Relaxed structures: amorphous W68Nb22Mg10

A learned potential made each cell by melting and quenching, and DFT then relaxed it at 0 K.

A cell of the glass, with its volume free (10 Mg, 22 Nb and 68 W atoms), relaxed in r2SCAN:
100
Lattice="11.9805 0 0 0 11.9805 0 0 0 11.9805" pbc="T T T"
W 11.914 7.409 0.007
Nb 4.258 8.718 0.396
W 7.685 6.321 0.5
W 5.792 11.425 0.728
W 3.04 11.6 0.716
Nb 8.981 0.723 0.835
W 10.235 5.5 0.77
W 0.489 0.186 0.979
W 4.466 2.036 1.046
W 8.349 10.187 1.033
W 6.208 4.213 1.447
Nb 0.807 4.659 1.367
W 8.806 3.433 1.609
W 3.491 4.506 1.615
Nb 2.561 7.303 1.76
W 0.79 9.442 1.858
W 6.818 8.292 1.969
W 10.079 8.304 1.975
W 11.39 2.301 2.174
W 2.213 1.708 2.398
W 6.794 1.771 2.444
W 10.423 11.259 2.624
W 8.695 6.105 2.943
W 0.069 6.809 2.899
Mg 4.414 9.605 2.885
W 5.457 6.274 2.977
W 4.568 0.343 3.096
Nb 7.356 11.256 3.272
W 2.057 11.119 3.472
W 10.82 4.429 3.566
Nb 9.173 1.784 3.849
W 4.435 3.233 3.797
W 2.877 5.684 3.986
W 1.387 3.392 4.117
Nb 8.708 9.091 4.099
W 0.146 0.77 4.292
Nb 7.109 4.009 4.313
W 11.528 9.595 4.27
W 2.106 8.491 4.578
W 10.462 7.219 4.93
W 7.261 6.935 5.021
W 4.684 7.938 5.049
W 6.44 0.976 5.055
W 3.248 1.147 5.257
W 9.569 11.718 5.383
Mg 0.608 5.628 5.454
Nb 4.188 10.638 5.455
W 9.294 4.883 5.595
W 5.031 5.365 5.651
Mg 11.146 2.903 5.992
W 7.126 9.818 6.081
W 1.071 10.927 6.054
W 2.718 3.846 6.413
W 5.331 2.912 6.471
Nb 8.249 2.227 6.629
W 0.367 8.289 6.705
W 1.297 1.516 6.882
Nb 2.92 6.586 6.914
W 10.166 9.796 6.944
Nb 8.938 7.32 7.158
Nb 7.322 4.959 7.36
W 5.916 7.448 7.441
W 2.905 9.165 7.443
W 5.465 0.435 7.511
W 10.836 0.613 7.664
Mg 11.455 5.769 7.764
W 8.047 11.681 7.761
W 3.04 11.694 8.045
W 5.497 9.903 8.112
W 4.809 4.896 8.433
W 3.395 2.37 8.501
Mg 9.785 3.766 8.454
Mg 0.52 10.368 8.703
W 0.474 2.819 8.861
W 8.03 9.071 8.871
Nb 6.449 2.528 9.018
W 2.276 4.799 9.013
W 1.355 7.425 9.091
W 10.924 8.264 9.303
W 9.845 10.914 9.546
Mg 4.102 7.619 9.581
W 6.921 6.52 9.742
Mg 9.032 1.513 9.774
W 9.498 6.256 9.905
Nb 1.337 0.561 10.182
W 4.015 10.524 10.254
Nb 6.948 11.586 10.267
W 4.361 1.036 10.496
Nb 11.907 5.131 10.472
W 4.672 3.78 10.895
Mg 8.139 4.123 10.883
Nb 6.356 8.913 10.965
Nb 1.723 9.228 11.167
Mg 11.063 2.509 11.418
Nb 2.508 6.006 11.385
W 9.034 8.301 11.4
Nb 2.012 2.734 11.526
W 6.791 1.984 11.732
Nb 11.016 10.272 11.792
W 5.098 6.221 11.92

A cell of the glass, with its volume free (10 Mg, 22 Nb and 68 W atoms), relaxed in r2SCAN:
100
Lattice="11.986 0 0 0 11.986 0 0 0 11.986" pbc="T T T"
W 2.815 5.397 0.126
W 11.7 10.205 0.135
W 7.11 11.399 0.246
Nb 4.452 11.436 0.448
Nb 7.6 4.075 0.568
W 11.118 0.969 0.7
W 3.592 2.414 0.785
Nb 5.773 8.756 0.807
W 1.023 3.305 0.852
W 2.319 9.792 0.933
Nb 10.422 3.54 1.103
W 8.597 8.953 1.212
W 8.566 1.379 1.4
W 0.421 6.107 1.619
W 5.135 4.361 1.711
Nb 9.511 6.094 1.698
Nb 3.522 7.367 2.139
W 11.179 8.513 2.093
Nb 6.1 1.643 2.242
W 6.846 6.343 2.231
W 0.345 11.328 2.311
Nb 9.537 11.07 2.575
Nb 3.088 0.119 2.704
W 2.644 4.589 2.662
W 6.795 10.827 2.877
Nb 1.35 1.992 3.122
W 8.458 3.823 3.132
W 4.194 9.855 3.225
W 10.577 1.605 3.536
W 11.808 4.136 3.51
Mg 1.527 9.181 3.659
Mg 4.129 2.666 3.795
W 6.078 8.222 3.816
W 8.66 8.28 3.872
Nb 10.446 6.297 4.091
W 1.521 6.42 4.123
Nb 7.987 1.281 4.323
W 4.586 5.721 4.387
W 5.322 0.18 4.521
Mg 10.813 9.847 4.694
W 7.333 5.617 4.754
Mg 0.651 11.93 4.939
W 3.575 7.881 5.183
W 7.946 10.388 5.295
W 2.336 4.038 5.38
W 9.493 3.612 5.525
Mg 6.095 3.092 5.663
W 9.888 0.423 5.84
W 0.181 2.515 5.774
W 5.277 10.007 5.839
Mg 2.99 1.178 5.911
Nb 11.801 5.167 6.181
Mg 0.236 8.023 6.163
W 6.811 7.603 6.412
Mg 2.523 10.219 6.414
W 9.393 6.52 6.458
W 6.827 0.33 6.838
W 2.296 6.21 6.927
W 4.894 5.555 7.18
Nb 9.476 9.076 7.199
W 7.448 4.897 7.366
Mg 11.982 10.892 7.444
W 8.396 2.266 7.645
Nb 3.403 3.292 7.868
W 11.06 1.695 7.984
W 6.824 9.675 7.984
W 4.493 11.629 7.966
Nb 4.198 8.543 8.064
W 0.947 4.044 8.277
W 9.249 11.503 8.299
W 10.005 4.277 8.364
Nb 5.887 2.404 8.537
W 1.688 1.171 8.72
Nb 11.556 6.58 8.729
W 1.636 8.311 8.672
W 8.732 6.968 8.942
W 6.035 6.948 9.266
W 2.927 5.95 9.5
W 11.142 9.317 9.561
W 6.988 11.979 9.62
W 7.322 4.525 9.919
Nb 2.169 10.53 9.966
W 11.549 11.953 9.983
W 3.987 1.072 10.148
W 5.24 10.202 10.165
Mg 8.073 9.292 10.315
Nb 11.681 2.613 10.42
Nb 8.883 2.027 10.504
W 2.307 3.218 10.452
W 4.788 4.023 10.496
W 9.728 4.974 10.839
W 0.287 5.177 10.979
W 3.609 8.374 11.004
W 9.443 11.334 11.333
W 10.351 7.619 11.406
Nb 1.088 7.745 11.392
W 6.142 1.972 11.497
W 7.79 6.879 11.599
W 5.3 6.243 11.766
W 1.717 0.61 11.885

A cell of the glass, with its volume free (10 Mg, 22 Nb and 68 W atoms), relaxed in r2SCAN:
100
Lattice="12.009 0 0 0 12.009 0 0 0 12.009" pbc="T T T"
Mg 2.598 10.706 0.034
W 11.711 10.188 0.066
W 2.604 2.095 0.418
W 10.121 8.125 0.427
W 7.249 0.482 0.516
W 10.093 0.571 0.599
W 5.597 10.016 0.564
W 5.651 2.556 0.714
W 3.983 4.61 0.774
Nb 11.595 2.973 0.927
W 5.543 7.093 0.921
Mg 2.702 7.223 1.291
W 11.947 6.328 1.531
W 9.49 5.316 1.667
W 4.142 0.46 1.842
W 6.695 4.711 1.762
Nb 7.656 9.009 1.793
Nb 0.884 11.992 1.759
W 0.434 8.839 2.301
W 8.606 2.636 2.394
W 1.82 4.57 2.437
W 10.326 10.273 2.562
Mg 3.02 10.039 2.85
W 8.305 11.797 2.888
W 4.074 3.01 3.025
W 9.751 7.668 3.121
W 10.847 1.044 3.159
W 5.803 10.774 3.208
W 6.271 1.423 3.318
W 5.025 8.231 3.272
W 1.535 1.962 3.358
W 4.223 5.768 3.363
W 7.081 6.749 3.375
W 11.229 3.601 3.458
W 1.95 7.546 4.022
W 11.631 6.18 4.099
W 8.895 5.046 4.183
Mg 6.476 4.003 4.329
Nb 0.732 11.024 4.367
Mg 3.67 0.484 4.727
Nb 7.595 9.199 4.708
Nb 8.814 2.082 5.048
W 9.884 11.318 4.991
Nb 1.611 4.378 5.112
W 11.145 8.775 5.12
Mg 4.296 4.265 5.706
W 7.026 11.686 5.662
Nb 11.934 1.626 5.759
Mg 4.656 9.713 5.818
W 10.704 4.441 5.882
Nb 6.195 6.63 5.856
W 5.804 1.908 5.986
W 3.359 6.909 6.029
W 9.259 7.141 6.192
W 1.774 9.117 6.47
W 0.596 6.513 6.607
W 7.983 4.431 6.702
Nb 11.773 10.815 7.004
W 9.256 9.66 7.121
W 2.334 11.702 7.213
Nb 2.829 2.309 7.293
Nb 9.539 0.227 7.456
W 6.926 8.751 7.464
W 10.054 2.777 7.725
W 0.481 3.799 7.71
W 7.525 1.872 7.788
W 2.844 4.981 7.947
W 4.875 0.822 8.155
Nb 5.61 4.004 8.209
W 10.248 5.62 8.234
Nb 11.506 8.206 8.306
Nb 4.922 7.093 8.513
W 0.218 1.065 8.556
W 7.465 6.392 8.576
W 2.348 7.748 8.612
Mg 4.372 10.093 8.834
Mg 7.227 11.14 9.26
Nb 1.324 10.211 9.435
Nb 8.317 4.052 9.529
W 0.641 5.811 9.486
Nb 9.073 8.249 9.519
W 2.709 0.532 9.773
Nb 10.463 10.708 9.763
Nb 9.28 1.166 10.127
W 1.639 3.094 10.079
W 4.167 2.907 10.208
Nb 11.054 3.345 10.226
W 6.634 2.03 10.252
W 3.33 5.782 10.448
W 6.569 8.409 10.572
Nb 6.052 5.017 10.888
Mg 3.725 8.475 10.976
W 0.397 0.671 11.139
W 10.499 5.761 11.143
W 4.859 0.248 11.238
W 0.721 7.876 11.203
W 8.63 10.267 11.805
W 1.242 4.928 11.884
W 8.001 6.597 11.871
W 8.54 3.376 11.994

A cell of the glass, with its volume free (10 Mg, 22 Nb and 68 W atoms), relaxed in r2SCAN:
100
Lattice="12.0027 0 0 0 12.0027 0 0 0 12.0027" pbc="T T T"
W 10.932 6.277 0.047
Nb 1.658 6.494 0.03
W 3.635 8.907 0.058
Mg 6.216 7.72 0.549
W 2.115 11.287 0.723
Nb 6.95 0.807 0.84
Mg 0.473 1.699 0.785
Mg 9.691 10.771 0.832
W 7.676 3.365 0.917
W 3.696 1.462 1.259
W 3.972 6.122 1.311
Mg 8.691 8.341 1.728
W 6.133 10.156 1.809
Nb 11.749 4.442 1.916
Mg 9.77 1.494 2.05
Nb 2.239 3.773 2.025
W 5.128 3.451 2.083
W 1.861 8.819 2.052
W 11.409 7.651 2.209
W 0.111 10.922 2.332
Nb 9.273 5.192 2.368
W 3.834 10.724 2.612
Mg 6.517 5.735 2.7
W 1.637 6.402 3.098
Nb 4.518 7.996 3.098
W 2.115 0.533 3.322
W 7.781 11.55 3.295
Nb 5.287 0.903 3.373
W 7.585 2.754 3.459
Nb 0.151 2.087 3.745
W 10.076 10.221 3.765
W 3.847 5.264 3.889
W 7.157 8.28 4.055
W 3.286 2.689 4.326
W 10.089 3.634 4.283
W 11.135 6.117 4.428
W 0.012 8.733 4.513
Mg 2.528 9.592 4.678
W 9.552 0.712 4.938
W 1.063 4.356 4.87
Nb 5.4 10.068 4.877
W 8.088 5.609 5.083
W 5.926 3.782 5.189
Nb 0.382 11.701 5.282
W 9.503 7.874 5.41
Nb 6.657 0.864 5.547
W 5.585 6.495 5.497
W 8.06 10.307 5.729
W 3.472 11.815 5.741
Mg 2.681 7.162 5.855
W 8.354 3.032 6.216
W 1.585 2.089 6.506
W 11.006 2.352 6.466
Mg 3.386 4.599 6.626
W 4.38 1.934 6.686
Nb 10.475 10.005 6.69
W 10.253 5.196 6.794
Nb 0.059 7.287 7.04
Nb 6.912 8.2 7.131
W 1.215 9.781 7.103
W 3.861 9.639 7.528
Nb 6.146 11.083 7.509
W 8.608 0.498 7.569
W 7.527 5.173 7.744
W 11.188 0.122 8.018
Nb 0.418 4.249 7.976
W 4.675 7.032 8.031
W 9.457 7.607 8.118
W 1.829 0.144 8.199
W 6.58 2.336 8.167
W 9.55 2.881 8.641
Nb 2.855 2.933 8.95
Nb 4.364 0.286 8.995
Nb 5.201 4.571 8.958
W 8.454 9.968 8.966
W 2.434 5.595 9.166
W 11.612 9.445 9.167
W 2.341 8.108 9.433
W 0.043 2.004 9.587
W 11.94 6.763 9.597
W 9.747 5.392 9.672
W 7.152 7.064 9.785
W 5.348 9.429 9.775
W 6.845 0.175 9.992
W 2.483 10.493 10.1
W 7.631 3.835 10.241
Mg 9.442 0.682 10.546
W 4.36 6.749 10.63
Nb 9.677 8.365 10.849
W 2.521 1.249 10.858
Nb 0.058 11.562 10.902
W 5.404 2.287 10.997
W 0.749 4.117 10.953
W 7.31 9.99 11.387
W 3.409 4.093 11.499
Nb 10.155 3.406 11.624
W 0.555 8.998 11.653
W 5.912 5.033 11.806
W 4.72 11.447 11.758
W 8.388 5.963 11.958

A cell of the glass, with its volume free (10 Mg, 22 Nb and 68 W atoms), relaxed in r2SCAN:
100
Lattice="11.9863 0 0 0 11.9863 0 0 0 11.9863" pbc="T T T"
W 5.351 2.907 0.146
W 11.197 9.131 0.061
Nb 10.037 1.809 0.158
W 7.96 3.947 0.259
W 11.505 4.074 0.251
Nb 8.823 11.189 0.317
W 6.067 6.046 0.392
W 2.342 3.147 0.571
W 1.407 5.954 0.814
W 11.646 11.505 0.886
Nb 3.759 7.604 0.985
W 8.733 8.196 1.003
W 9.55 5.683 1.211
W 2.297 0.054 1.369
W 1.418 9.229 1.493
W 4.529 10.38 1.55
W 7.448 1.626 1.775
W 0.225 1.88 1.796
W 4.794 1.071 1.879
W 6.196 8.085 2.021
Mg 3.926 4.89 2.22
Nb 7.303 10.591 2.227
W 9.76 3.249 2.368
Nb 11.309 7.166 2.488
Mg 6.958 4.72 2.74
W 10.377 9.735 2.727
W 9.749 0.337 2.949
W 0.724 4.404 2.881
W 2.053 6.797 3.404
W 0.911 11.558 3.414
Mg 2.455 2.288 3.48
W 3.232 9.318 3.545
Mg 8.328 7.093 3.647
W 3.788 11.899 4.027
W 6.652 0.387 4.212
Mg 5.192 2.778 4.157
W 0.631 8.895 4.246
W 11.397 2.006 4.262
Nb 10.434 4.913 4.315
Nb 5.104 7.196 4.33
W 5.877 9.818 4.335
Nb 8.251 2.846 4.6
W 8.485 10.102 4.766
Mg 3.464 4.984 5.262
W 10.221 8.086 5.35
Mg 11.189 11.081 5.377
W 0.301 6.306 5.519
W 8.991 0.578 5.574
W 0.993 3.729 5.598
Nb 6.586 4.965 5.665
W 1.415 1.122 5.92
Nb 2.142 10.592 5.921
Mg 2.582 7.67 6.151
W 7.519 7.977 6.189
W 9.07 5.432 6.413
W 4.581 0.145 6.524
W 6.477 1.913 6.498
W 10.609 2.483 6.66
Mg 4.768 9.25 6.731
W 3.475 2.509 6.781
W 0.116 9.003 6.938
W 6.921 11.024 6.941
W 5.053 6.606 7.164
Mg 9.479 10.122 7.581
Nb 11.327 4.75 7.719
W 5.115 4.086 7.915
W 8.05 3.33 8.012
W 8.775 0.88 8.138
Nb 0.056 11.939 8.104
W 1.15 2.656 8.221
Nb 2.649 5.364 8.183
W 7.303 5.9 8.286
W 9.651 7.358 8.286
W 0.524 6.899 8.475
Nb 2.381 9.504 8.635
W 2.762 0.428 8.676
Nb 7.008 8.65 8.667
Nb 5.689 1.451 9.114
W 4.983 10.69 9.108
W 10.761 2.401 9.439
W 11.6 9.22 9.385
W 7.527 11.116 9.689
W 3.386 3.019 9.799
Nb 4.827 7.242 9.875
Nb 9.411 4.624 10.003
W 6.312 4.281 10.207
W 1.041 4.642 10.214
Nb 10.375 11.627 10.237
W 9.134 9.026 10.362
W 7.945 1.772 10.613
W 7.896 6.723 10.742
Nb 1.774 7.677 10.788
W 1.214 10.831 10.777
W 0.92 1.603 10.927
Nb 10.954 6.705 10.981
Nb 3.68 0.672 11.206
W 3.624 9.896 11.193
W 3.578 5.246 11.306
W 6.35 9.098 11.516
W 6.176 11.939 11.808

A cell of the glass, with its volume free (10 Mg, 22 Nb and 68 W atoms), relaxed in r2SCAN:
100
Lattice="12.0198 0 0 0 12.0198 0 0 0 12.0198" pbc="T T T"
W 3.223 7.954 0.115
Nb 8.617 1.828 0.318
W 1.925 3.482 0.27
W 4.29 5.336 0.291
W 3.541 0.598 0.394
W 11.671 10.688 0.533
W 6.064 0.281 1.073
W 1.625 6.055 1.137
W 5.578 7.687 1.337
W 9.94 9.025 1.297
W 4.551 2.738 1.351
W 8.851 4.384 1.416
Mg 11.652 1.292 1.581
W 7.136 10.006 1.741
W 11.12 6.608 1.793
W 4.052 10.036 1.862
W 6.125 4.885 2.087
Nb 1.075 8.84 2.078
W 9.087 11.954 2.067
Mg 11.96 3.95 2.253
W 1.774 11.493 2.421
Nb 8.099 7.152 2.462
Nb 7.021 2.302 2.588
W 2.379 1.947 2.876
Nb 2.921 4.608 2.937
W 3.51 7.311 2.957
W 4.521 0.417 3.323
Nb 9.424 2.26 3.42
Nb 11.239 11.01 3.496
W 10.65 7.997 3.849
W 8.704 9.793 3.815
Nb 5.867 9.273 3.865
W 4.971 3.521 4.041
W 7.044 11.937 4.119
Mg 10.26 5.149 4.17
W 5.622 6.418 4.202
Nb 1.129 6.692 4.192
W 3.041 9.67 4.293
Mg 7.67 4.495 4.5
Mg 11.957 1.794 4.694
W 0.642 9.471 5.136
W 2.102 0.047 5.162
W 7.898 7.491 5.393
Nb 9.299 0.152 5.474
W 6.353 1.986 5.59
Nb 3.26 2.454 5.591
W 3.195 5.566 5.636
Nb 4.823 11.365 5.836
W 4.771 8.259 5.933
W 10.217 9.542 5.953
Mg 11.093 6.722 6.411
Nb 7.35 9.949 6.388
Mg 0.727 3.998 6.551
Nb 5.503 4.686 6.586
W 2.165 8.058 6.609
Mg 9.182 2.695 6.673
W 11.877 11.656 6.706
Mg 8.364 5.307 7.447
W 2.403 10.574 7.353
W 7.152 0.297 7.549
W 6.447 7.457 7.73
W 4.501 1.117 7.825
W 9.097 8.253 7.813
W 1.884 1.316 8.018
W 3.292 3.999 8.023
W 3.888 6.763 8.055
W 11.976 8.976 8.052
W 9.641 11.157 8.209
W 4.936 9.976 8.293
Nb 1.136 6.295 8.478
W 11.373 1.48 8.603
W 6.486 2.848 8.567
W 10.71 4.046 8.76
W 10.61 6.641 9.218
W 7.289 9.808 9.305
W 8.776 1.596 9.479
W 1.191 3.493 9.484
W 5.628 5.121 9.519
W 2.696 8.87 9.555
W 0.505 10.987 9.57
W 8.02 6.918 9.745
W 3.357 11.729 9.784
Nb 6.099 0.553 10.214
W 8.556 4.184 10.25
Nb 3.848 2.725 10.312
Nb 5.308 7.668 10.342
Nb 9.996 9.25 10.345
W 2.741 5.771 10.414
W 10.48 0.263 10.932
Nb 1.231 1.114 11.05
Nb 11.04 2.955 11.248
W 11.923 5.392 11.176
Nb 0.501 8.053 11.164
W 5.246 10.2 11.492
W 8.24 11.077 11.543
W 6.454 3.198 11.563
W 9.652 6.681 11.807
Mg 7.62 8.493 11.763
W 2.212 10.412 11.836
W 7.036 5.849 11.92
